Relaxed crystal structures

CsLiZnSe2 (I-4m2), relaxed in r2SCAN+rVV10:
{"group": "I-4m2", "cell": {"a": 4.173, "c": 14.527}, "sites": [["Cs", "2a", 0, 0, 0], ["Li", "2c", 0, 0.5, 0.25], ["Zn", "2d", 0, 0.5, 0.75], ["Se", "4e", 0, 0, 0.3468]]}

LiLaSe2 (I41/amd), relaxed in r2SCAN+rVV10:
{"group": "I4_1/amd", "origin": 2, "cell": {"a": 5.945, "c": 11.911}, "sites": [["Li", "4a", 0, 0.75, 0.125], ["La", "4b", 0, 0.25, 0.375], ["Se", "8e", 0, 0.25, 0.1238]]}

LiCaLaSe3 (Imm2), relaxed in r2SCAN+rVV10:
{"group": "Imm2", "cell": {"a": 4.237, "b": 5.932, "c": 12.442}, "sites": [["Li", "2a", 0, 0, 0], ["Ca", "2a", 0, 0, 0.3351], ["La", "2a", 0, 0, 0.6673], ["Se", "2b", 0, 0.5, 0.9988], ["Se", "2b", 0, 0.5, 0.3381], ["Se", "2b", 0, 0.5, 0.6682]]}

LiSrLaSe3 (Imm2), relaxed in r2SCAN+rVV10:
{"group": "Imm2", "cell": {"a": 4.326, "b": 6.049, "c": 12.79}, "sites": [["Li", "2a", 0, 0, 0], ["Sr", "2a", 0, 0, 0.3216], ["La", "2a", 0, 0, 0.6527], ["Se", "2b", 0, 0.5, -0.0083], ["Se", "2b", 0, 0.5, 0.316], ["Se", "2b", 0, 0.5, 0.6458]]}

LiSrBiSe3 (Imm2), relaxed in r2SCAN+rVV10:
{"group": "Imm2", "cell": {"a": 4.214, "b": 5.967, "c": 12.661}, "sites": [["Li", "2a", 0, 0, 0], ["Sr", "2a", 0, 0, 0.3162], ["Bi", "2a", 0, 0, 0.652], ["Se", "2b", 0, 0.5, -0.0082], ["Se", "2b", 0, 0.5, 0.3153], ["Se", "2b", 0, 0.5, 0.6374]]}

LiCaLaSe3 (Cmcm), relaxed in r2SCAN+rVV10:
{"group": "Cmcm", "cell": {"a": 5.901, "b": 17.843, "c": 5.958}, "sites": [["Li", "4c", 0, 0.4229, 0.25], ["Ca", "4c", 0, 0.7473, 0.25], ["La", "4c", 0, 0.085, 0.25], ["Se", "4c", 0, 0.9156, 0.25], ["Se", "4c", 0, 0.2515, 0.25], ["Se", "4c", 0, 0.5828, 0.25]]}

LiCa2LuSe4 (Cmmm), relaxed in r2SCAN+rVV10:
{"group": "Cmmm", "cell": {"a": 11.577, "b": 8.199, "c": 4.077}, "sites": [["Li", "2a", 0, 0, 0], ["Lu", "2b", 0.5, 0, 0], ["Ca", "4f", 0.25, 0.25, 0.5], ["Se", "4g", 0.2557, 0, 0], ["Se", "4j", 0, 0.2588, 0.5]]}

LiCa2ScSe4 (Cmmm), relaxed in r2SCAN+rVV10:
{"group": "Cmmm", "cell": {"a": 11.477, "b": 8.172, "c": 4.025}, "sites": [["Li", "2a", 0, 0, 0], ["Sc", "2b", 0.5, 0, 0], ["Ca", "4f", 0.25, 0.25, 0.5], ["Se", "4g", 0.2597, 0, 0], ["Se", "4j", 0, 0.2661, 0.5]]}

LiLuSn2Se4 (Cmmm), relaxed in r2SCAN+rVV10:
{"group": "Cmmm", "cell": {"a": 11.675, "b": 8.3, "c": 4.112}, "sites": [["Li", "2a", 0, 0, 0], ["Lu", "2b", 0.5, 0, 0], ["Sn", "4f", 0.25, 0.25, 0.5], ["Se", "4g", 0.256, 0, 0], ["Se", "4j", 0, 0.2611, 0.5]]}

LiPbLaSe3 (Imm2), relaxed in r2SCAN+rVV10:
{"group": "Imm2", "cell": {"a": 4.286, "b": 6.028, "c": 12.604}, "sites": [["Li", "2a", 0, 0, 0], ["Pb", "2a", 0, 0, 0.3299], ["La", "2a", 0, 0, 0.6665], ["Se", "2b", 0, 0.5, 1.0036], ["Se", "2b", 0, 0.5, 0.3353], ["Se", "2b", 0, 0.5, 0.6549]]}
